Relaxed surfaces of CaIn2Zr2Mo (P4/mmm)

Miller indices refer to the conventional cell with roughly a = 3.5 Å, c = 11.0 Å. A slab's termination, or an adsorbate's site, needn't be the most stable one. Unless it was free, the lattice is the bulk crystal's, which may come from another functional.

A (001) slab (1 Ca, 2 In, 1 Mo and 2 Zr atoms), relaxed in PBEsol with the first 2 atoms held:
6
Lattice="3.438 0 0 0 3.438 0 0 0 24.0086" pbc="T T F"
Zr 0 0 11.591
Mo 1.719 1.719 13.097
Ca 0 0 7.64
In 1.719 1.719 9.706
Zr 0 0 14.647
In 1.719 1.719 16.445

A (001) slab (2 Ca, 4 In, 2 Mo and 4 Zr atoms), relaxed in PBEsol:
12
Lattice="4.8621 0 0 0 4.8621 0 0 0 26.1946" pbc="T T F"
Ca 0 0 7.629
In 2.431 0 9.656
In 0 2.431 9.656
Zr 0 0 11.573
Zr 2.431 2.431 11.597
Mo 2.431 0 13.097
Mo 0 2.431 13.097
Zr 0 0 14.597
Zr 2.431 2.431 14.622
In 2.431 0 16.539
In 0 2.431 16.539
Ca 2.431 2.431 18.566
